Relaxed structures: Pm-3m TbHg(110) on Ia-3 In2O3(110)

4 cells of TbHg(110) on 1 of In2O3(110), with [1-1-2] along [1-1-1]; the film is strained by −2.9% and −2.9% in the plane and +2.5% along its normal. The learned potential PET-MAD placed the film on the substrate, for up to three pairs of terminations. DFT then relaxed up to 6 Å on each side of the interface, with the rest of the substrate held and the rest of the film rigid, and the same atoms of each slab alone.

The interface (20 Hg, 48 In, 72 O and 20 Tb atoms), relaxed in r2SCAN+rVV10:
160
Lattice="8.7904 0 0 -2.9301 8.2877 0 0 0 48" pbc="T T F"
O 7.971 2.082 7.432
O 5.238 4.043 7.373
O 3.271 1.745 7.604
O 2.665 6.654 7.603
In 1.256 2.319 7.672
In -1.455 4.167 7.793
In 1.458 8.286 7.786
O 0.714 4.318 7.885
O -2.014 6.248 7.906
In 4.649 6.015 7.963
In 4.574 2.972 9.114
O 0.418 7.234 9.3
O 5.415 0.959 9.358
O 0.979 1.196 9.395
In 7.533 1.316 9.449
In 1.666 5.467 9.375
O 3.728 4.884 9.604
O 4.901 7.501 9.598
O 6.699 3.355 9.68
In -1.678 7.342 9.696
O 0.862 4.142 10.895
In 4.191 0.141 11.032
O 3.621 2.295 10.955
O 6.532 5.861 11.199
In 1.471 2.06 11.293
In 4.378 6.213 11.258
O 2.234 6.554 11.294
O 8.112 1.843 11.527
In -1.255 3.996 11.508
O -0.832 8.263 11.579
In 1.661 5.041 12.8
O 5.007 0.755 12.881
O 3.887 4.938 12.941
O 5.007 7.531 12.877
In 4.199 2.83 13.04
In -1.662 6.974 13.04
O 6.29 3.239 13.14
O 1.973 2.9 13.2
O -0.429 5.159 13.204
In 7.129 1.175 13.281
O -0.69 8.175 14.511
O 1.973 6.181 14.575
In 4.199 6.355 14.594
In 4.395 0 14.835
O -0.429 2.224 14.771
In -1.465 4.144 14.835
O 6.29 6.064 14.899
In 1.661 1.933 15.075
O 3.887 2.107 15.094
O 6.55 0.113 15.158
In -1.269 7.113 16.389
O 6.29 3.129 16.466
O -0.429 5.049 16.529
O 3.887 5.387 16.469
In 7.522 1.314 16.629
In 1.661 5.458 16.629
O 1.973 3.35 16.729
O 0.853 0.757 16.793
O 0.853 7.533 16.789
In 4.199 3.247 16.87
O 3.783 8.286 18.1
In 7.129 4.283 18.183
O -2.24 6.439 18.164
O 3.62 1.735 18.36
In 1.465 2.072 18.424
In 4.395 6.216 18.424
O -0.69 2.408 18.487
O 5.007 4.146 18.747
O 2.24 5.992 18.683
In 1.661 8.149 18.664
In 7.522 0.897 19.977
O 0.957 0.794 20.118
O 2.077 3.387 20.054
O -0.853 4.899 20.058
In 4.199 2.83 20.218
In -1.662 6.974 20.218
O 0.429 7.383 20.318
O 5.431 1.015 20.381
O 4.903 7.044 20.378
In 1.269 5.319 20.459
O 5.17 4.031 21.689
O 7.833 2.037 21.753
In 1.269 2.211 21.771
O 2.501 6.368 21.948
In 4.395 0 22.012
In -1.465 4.144 22.012
O 3.36 1.92 22.076
O 0.69 4.257 22.335
In 4.592 6.077 22.253
O -1.973 6.25 22.272
O 0.968 1.246 23.648
In 4.585 2.958 23.571
O 5.421 0.913 23.725
O 0.433 7.29 23.656
In 7.516 1.305 23.776
In 1.653 5.465 23.804
O 6.71 3.386 23.947
O 4.897 7.494 23.893
O 3.771 4.878 23.959
In -1.656 7.401 24.027
O 0.881 4.158 25.309
In 4.222 0.136 25.385
O 3.667 2.281 25.433
O 6.564 5.93 25.525
In 1.477 2.092 25.573
In 4.391 6.186 25.554
O 2.237 6.553 25.659
O 8.1 1.812 25.817
In -1.259 4.026 25.77
O 2.103 0.032 25.937
O 3.869 4.908 27.233
In 1.635 5.091 27.241
O 4.906 7.403 27.262
O 5.022 0.618 27.381
O 6.308 3.273 27.386
In -1.637 7.049 27.383
In 4.188 2.811 27.485
O -0.507 5.109 27.516
In 7.174 1.159 27.58
O 1.761 2.814 27.581
Tb 4.335 6.167 28.998
Tb 7.291 4.127 29.193
Tb 4.459 0.088 29.419
Tb 1.523 2.163 29.574
Hg 1.529 5.354 30.141
Hg -1.449 7.352 30.139
Hg 7.424 1.072 30.293
Hg 4.39 3.103 30.284
Hg 5.881 5.244 31.948
Hg 2.971 7.332 32.118
Hg 0.002 3.193 32.179
Hg 3.002 1.126 32.322
Tb 2.955 4.279 32.647
Tb 0.009 6.264 32.592
Tb 0.044 -0.001 32.66
Tb 5.92 2.168 32.687
Tb 4.43 0.065 35.197
Hg 7.36 1.101 35.197
Tb 1.5 2.136 35.197
Hg 4.43 3.173 35.197
Tb -1.431 4.208 35.197
Hg 1.5 5.244 35.197
Tb 4.43 6.28 35.197
Hg -1.431 7.316 35.197
Tb 0.032 0.058 37.836
Tb 5.892 2.13 37.836
Tb 2.962 4.202 37.836
Tb 0.032 6.274 37.836
Hg 2.957 1.101 37.946
Hg 0.027 3.173 37.946
Hg 5.887 5.244 37.946
Hg 2.957 7.316 37.946
Hg 7.346 1.102 40.548
Hg 4.416 3.174 40.548
Hg 1.486 5.246 40.548
Hg -1.444 7.318 40.548
Tb 4.414 0.068 40.588
Tb 1.484 2.139 40.588
Tb -1.446 4.211 40.588
Tb 4.414 6.283 40.588

The slab of Ia-3 In2O3(110) alone (48 In and 72 O atoms), relaxed in r2SCAN+rVV10:
120
Lattice="8.7904 0 0 -2.9301 8.2877 0 0 0 33.6" pbc="T T F"
O 5.238 4.043 6.72
O 7.971 2.082 6.779
O 2.665 6.654 6.949
O 3.271 1.745 6.95
In 1.256 2.319 7.018
In -1.455 4.167 7.14
In 1.458 8.286 7.133
O 0.714 4.318 7.232
In 4.649 6.015 7.309
O -2.014 6.248 7.253
In 4.574 2.972 8.461
O 0.418 7.234 8.647
O 5.415 0.959 8.705
O 0.979 1.196 8.742
In 1.666 5.467 8.722
In 7.533 1.316 8.796
O 4.901 7.501 8.945
O 6.699 3.355 9.027
O 3.728 4.884 8.951
In -1.678 7.342 9.042
O 0.862 4.142 10.242
O 3.621 2.295 10.302
In 4.191 0.141 10.379
O 6.532 5.861 10.546
In 1.471 2.06 10.639
In 4.378 6.213 10.605
O 2.234 6.554 10.641
O 8.112 1.843 10.873
In -1.255 3.996 10.855
O -0.832 8.263 10.926
In 1.661 5.041 12.147
O 5.007 0.755 12.227
O 5.007 7.531 12.224
O 3.887 4.938 12.287
In 4.199 2.83 12.387
In -1.662 6.974 12.387
O 1.973 2.9 12.547
O 6.29 3.239 12.487
In 7.129 1.175 12.628
O -0.429 5.159 12.551
O 1.973 6.181 13.922
In 4.199 6.355 13.941
O -0.69 8.175 13.858
O -0.429 2.224 14.118
In 4.395 0 14.182
In -1.465 4.144 14.182
O 6.29 6.064 14.245
In 1.661 1.933 14.422
O 3.887 2.107 14.441
O 6.55 0.113 14.505
In -1.269 7.113 15.735
O 6.29 3.129 15.812
O 3.887 5.387 15.816
O -0.429 5.049 15.876
In 7.522 1.314 15.976
In 1.661 5.458 15.976
O 0.853 0.757 16.14
O 1.973 3.35 16.076
O 0.853 7.533 16.136
In 4.199 3.247 16.217
O 3.783 8.286 17.447
In 7.129 4.283 17.53
O -2.24 6.439 17.511
O 3.62 1.735 17.706
In 1.465 2.072 17.77
O -0.69 2.408 17.834
In 4.395 6.216 17.77
O 2.24 5.992 18.03
In 1.661 8.149 18.011
O 5.007 4.146 18.094
In 7.522 0.897 19.324
O 2.077 3.387 19.401
O -0.853 4.899 19.405
O 0.957 0.794 19.465
In 4.199 2.83 19.565
In -1.662 6.974 19.565
O 5.431 1.015 19.728
O 4.903 7.044 19.724
O 0.429 7.383 19.664
In 1.269 5.319 19.805
O 5.17 4.031 21.036
O 7.833 2.037 21.099
In 1.269 2.211 21.118
O 2.501 6.368 21.295
In 4.395 0 21.359
O 3.36 1.92 21.423
In -1.465 4.144 21.359
In 4.592 6.077 21.6
O -1.973 6.25 21.619
O 0.69 4.257 21.682
In 4.612 2.973 22.887
O 5.445 0.889 23.039
O 0.964 1.226 22.981
O 0.413 7.27 22.991
In 7.526 1.311 23.113
In 1.663 5.457 23.147
O 6.725 3.389 23.319
O 3.778 4.903 23.308
O 4.903 7.482 23.294
In -1.678 7.392 23.37
O 3.591 2.242 24.573
O 0.8 4.13 24.6
In 4.177 0.122 24.701
O 6.503 5.833 24.856
In 1.465 2.061 24.957
In 4.364 6.201 25.011
O 2.235 6.565 24.999
O 8.122 1.818 25.14
In -1.278 3.986 25.259
O -0.864 8.281 25.291
In 1.684 4.935 26.425
O 4.883 0.76 26.612
In 4.176 2.843 26.574
O 3.795 4.91 26.563
In -1.693 6.91 26.591
In 6.923 1.056 26.654
O 5.125 7.594 26.71
O 6.3 3.086 26.764
O 2.034 2.841 26.866
O -0.318 5.412 26.88

The strained slab of Pm-3m TbHg(110) alone (20 Hg and 20 Tb atoms), relaxed in r2SCAN+rVV10:
40
Lattice="8.7904 0 0 -2.9301 8.2877 0 0 0 24" pbc="T T F"
Tb 4.424 0.035 6.73
Tb 1.494 2.107 6.731
Tb -1.436 4.179 6.73
Tb 4.424 6.251 6.73
Hg 7.355 1.071 6.822
Hg 4.424 3.143 6.822
Hg 1.495 5.215 6.822
Hg -1.436 7.286 6.822
Hg 2.962 1.069 9.287
Hg 0.031 3.141 9.286
Hg 5.89 5.213 9.286
Hg 2.961 7.285 9.286
Tb 0.032 0.033 9.378
Tb 5.892 2.105 9.378
Tb 2.962 4.176 9.378
Tb 0.031 6.248 9.378
Tb 4.427 0.035 12.003
Hg 7.357 1.071 12.003
Tb 1.497 2.107 12.003
Hg 4.427 3.143 12.003
Tb -1.433 4.179 12.003
Hg 1.497 5.215 12.003
Tb 4.427 6.251 12.003
Hg -1.433 7.287 12.003
Tb 0.03 0.029 14.642
Tb 5.89 2.101 14.642
Tb 2.96 4.173 14.642
Tb 0.03 6.245 14.642
Hg 2.954 1.071 14.752
Hg 0.024 3.143 14.752
Hg 5.885 5.215 14.752
Hg 2.954 7.287 14.752
Tb 4.412 0.038 17.394
Hg 7.343 1.073 17.354
Tb 1.481 2.11 17.394
Hg 4.413 3.145 17.354
Tb -1.449 4.182 17.394
Hg 1.483 5.217 17.354
Tb 4.412 6.254 17.394
Hg -1.447 7.288 17.354

The interface (20 Hg, 48 In, 72 O and 20 Tb atoms), relaxed in r2SCAN+rVV10:
160
Lattice="8.7904 0 0 -2.9301 8.2877 0 0 0 48" pbc="T T F"
O 0.32 7.02 7.444
O 0.902 1.306 7.452
O 5.418 1.057 7.553
O 3.664 4.838 7.623
In 4.798 3.086 7.669
O 6.845 3.385 7.699
In 1.691 5.518 7.718
O 5 7.516 7.742
In 7.545 1.299 7.753
In -1.684 7.495 7.891
O 0.865 4.147 9.033
In 4.213 0.156 9.069
O 3.604 2.319 9.189
O 6.551 5.867 9.321
In 4.423 6.233 9.309
In 1.469 2.082 9.367
O 2.29 6.598 9.464
In -1.246 4.022 9.617
O 2.134 0.012 9.72
O -0.659 1.901 9.751
O 5.002 0.757 11.009
In 1.678 5.042 10.954
O 3.889 4.952 11.029
O 5.015 7.529 11.013
In 4.196 2.835 11.216
In -1.663 6.976 11.179
O 1.969 2.919 11.343
O 6.278 3.258 11.281
O -0.416 5.165 11.33
In 7.112 1.171 11.44
O -0.69 8.175 12.643
O 1.973 6.181 12.707
In 4.199 6.355 12.726
O -0.429 2.224 12.903
In 4.395 0 12.966
In -1.465 4.144 12.966
O 6.29 6.064 13.03
In 1.661 1.933 13.207
O 3.887 2.107 13.226
O 6.55 0.113 13.29
In -1.269 7.113 14.52
O 6.29 3.129 14.597
O 3.887 5.387 14.601
O -0.429 5.049 14.661
In 7.522 1.314 14.761
In 1.661 5.458 14.761
O 0.853 0.757 14.924
O 1.973 3.35 14.861
O 0.853 7.533 14.921
In 4.199 3.247 15.002
O 3.783 8.286 16.232
In 7.129 4.283 16.314
O -2.24 6.439 16.296
O 3.62 1.735 16.491
In 1.465 2.072 16.555
O -0.69 2.408 16.619
In 4.395 6.216 16.555
O 2.24 5.992 16.815
In 1.661 8.149 16.796
O 5.007 4.146 16.878
In 7.522 0.897 18.109
O 0.957 0.794 18.25
O 2.077 3.387 18.186
O -0.853 4.899 18.19
In 4.199 2.83 18.349
In -1.662 6.974 18.349
O 0.429 7.383 18.449
O 5.431 1.015 18.513
O 4.903 7.044 18.509
In 1.269 5.319 18.59
O 5.17 4.031 19.82
O 7.833 2.037 19.884
In 1.269 2.211 19.903
In 4.395 0 20.144
In -1.465 4.144 20.144
O 2.501 6.368 20.08
O 3.36 1.92 20.208
In 4.592 6.077 20.384
O -1.973 6.25 20.403
O 0.69 4.257 20.467
In 4.592 2.969 21.697
O 5.431 0.905 21.838
O 0.957 1.243 21.778
O 0.429 7.272 21.775
In 7.522 1.314 21.938
In 1.661 5.458 21.938
O 4.903 7.494 22.038
O 6.713 3.389 22.098
O 3.783 4.901 22.102
In -1.661 7.391 22.179
O 0.862 4.142 23.416
In 4.192 0.137 23.482
O 3.62 2.294 23.465
In 1.462 2.073 23.713
O 6.559 5.888 23.672
In 4.394 6.217 23.73
O 2.231 6.555 23.804
In -1.256 4.012 23.95
O 8.102 1.839 23.981
O 2.077 0.011 24.075
In 1.656 5.061 25.285
O 4.928 0.737 25.398
O 3.851 4.963 25.446
O 4.978 7.479 25.371
In 4.227 2.863 25.474
In -1.68 7.01 25.517
O 6.322 3.237 25.597
In 7.081 1.108 25.696
O 1.992 2.904 25.661
O -0.43 5.157 25.683
O 2.146 0.018 27.114
O 1.813 6.076 27.196
In 4.192 6.254 27.187
O -0.5 2.001 27.253
In -1.443 4.119 27.289
O 6.367 6.14 27.337
In 4.348 0.038 27.393
In 1.649 2.103 27.539
O 4.178 2.328 27.548
O 6.503 0.048 27.555
Tb -1.481 7.252 28.978
Tb 7.408 1.167 29.14
Tb 1.546 5.375 29.226
Tb 4.375 3.118 29.48
Hg -1.401 4.221 30.095
Hg 4.405 6.181 30.082
Hg 4.288 0.009 30.213
Hg 1.47 2.241 30.246
Hg 0.013 0.05 31.916
Hg 5.894 2.066 32.095
Hg 0.017 6.284 32.081
Hg 2.9 4.232 32.165
Tb 5.882 5.251 32.548
Tb 2.909 1.085 32.633
Tb -0.046 3.166 32.612
Tb 2.965 7.298 32.568
Hg 4.387 0.052 35.138
Tb 7.317 1.088 35.138
Hg 1.457 2.124 35.138
Tb 4.387 3.16 35.138
Hg -1.473 4.196 35.138
Tb 1.457 5.232 35.138
Hg 4.387 6.268 35.138
Tb -1.473 7.304 35.138
Tb 2.92 1.081 37.778
Tb -0.01 3.153 37.778
Tb 5.85 5.225 37.778
Tb 2.92 7.297 37.778
Hg -0.016 0.052 37.887
Hg 5.844 2.124 37.887
Hg 2.914 4.196 37.887
Hg -0.016 6.268 37.887
Hg 4.373 0.053 40.489
Tb 7.302 1.091 40.53
Hg 1.443 2.125 40.489
Tb 4.371 3.163 40.53
Hg 7.303 4.197 40.489
Tb 1.441 5.235 40.53
Hg 4.373 6.269 40.489
Tb -1.489 7.306 40.53

The slab of Ia-3 In2O3(110) alone (48 In and 72 O atoms), relaxed in r2SCAN+rVV10:
120
Lattice="8.7904 0 0 -2.9301 8.2877 0 0 0 33.6" pbc="T T F"
O 0.902 1.306 6.728
O 0.32 7.02 6.72
O 5.418 1.057 6.829
In 4.798 3.086 6.945
O 3.664 4.838 6.899
In 7.545 1.299 7.029
O 6.845 3.385 6.975
In 1.691 5.518 6.994
O 5 7.516 7.018
In -1.684 7.495 7.166
In 4.213 0.156 8.345
O 0.865 4.147 8.309
O 3.604 2.319 8.465
In 1.469 2.082 8.643
O 6.551 5.867 8.597
In 4.423 6.233 8.585
O 2.29 6.598 8.74
In -1.246 4.022 8.893
O 2.134 0.012 8.996
O -0.659 1.901 9.026
In 1.678 5.042 10.23
O 5.002 0.757 10.285
O 3.889 4.952 10.305
O 5.015 7.529 10.289
In 4.196 2.835 10.492
In -1.663 6.976 10.455
O 1.969 2.919 10.619
O 6.278 3.258 10.557
O -0.416 5.165 10.606
In 7.112 1.171 10.716
O -0.69 8.175 11.919
O 1.973 6.181 11.983
In 4.199 6.355 12.002
In 4.395 0 12.242
O -0.429 2.224 12.179
In -1.465 4.144 12.242
O 6.29 6.064 12.306
In 1.661 1.933 12.483
O 3.887 2.107 12.502
O 6.55 0.113 12.566
In -1.269 7.113 13.796
O 6.29 3.129 13.873
O -0.429 5.049 13.937
O 3.887 5.387 13.877
In 7.522 1.314 14.037
In 1.661 5.458 14.037
O 1.973 3.35 14.136
O 0.853 0.757 14.2
O 0.853 7.533 14.197
In 4.199 3.247 14.277
O 3.783 8.286 15.508
In 7.129 4.283 15.59
O -2.24 6.439 15.572
O 3.62 1.735 15.767
In 1.465 2.072 15.831
In 4.395 6.216 15.831
O -0.69 2.408 15.895
O 2.24 5.992 16.091
In 1.661 8.149 16.072
O 5.007 4.146 16.154
In 7.522 0.897 17.385
O 0.957 0.794 17.526
O 2.077 3.387 17.462
O -0.853 4.899 17.466
In 4.199 2.83 17.625
In -1.662 6.974 17.625
O 0.429 7.383 17.725
O 5.431 1.015 17.789
O 4.903 7.044 17.785
In 1.269 5.319 17.866
O 5.17 4.031 19.096
O 7.833 2.037 19.16
In 1.269 2.211 19.179
In 4.395 0 19.42
In -1.465 4.144 19.42
O 2.501 6.368 19.356
O 3.36 1.92 19.483
O 0.69 4.257 19.743
In 4.592 6.077 19.66
O -1.973 6.25 19.679
In 4.592 2.969 20.973
O 5.431 0.905 21.114
O 0.957 1.243 21.054
O 0.429 7.272 21.05
In 7.522 1.314 21.214
In 1.661 5.458 21.214
O 4.903 7.494 21.314
O 6.713 3.389 21.374
O 3.783 4.901 21.378
In -1.661 7.391 21.455
In 4.184 0.146 22.748
O 3.607 2.299 22.726
O 0.834 4.169 22.674
In 1.459 2.083 22.964
O 6.558 5.874 22.959
In 4.412 6.217 22.996
O 2.259 6.57 23.05
In -1.259 4.002 23.222
O 8.1 1.851 23.301
O 2.063 -0.001 23.353
O 5.021 0.79 24.572
In 1.68 5.09 24.557
O 5.056 7.547 24.645
O 3.891 4.929 24.655
In 4.186 2.828 24.805
O 1.949 2.947 24.86
O 6.304 3.187 24.899
In -1.671 6.963 24.877
O -0.419 5.193 24.955
In 7.147 1.173 25.143
O 2.013 6.201 26.329
In 4.141 6.422 26.284
O -0.717 8.124 26.347
In -1.459 4.148 26.456
In 1.457 8.27 26.461
In 1.672 1.83 26.582
O -0.336 2.403 26.665
O 6.115 5.773 26.657
O 3.748 2.056 26.818
O 6.488 0.105 26.876
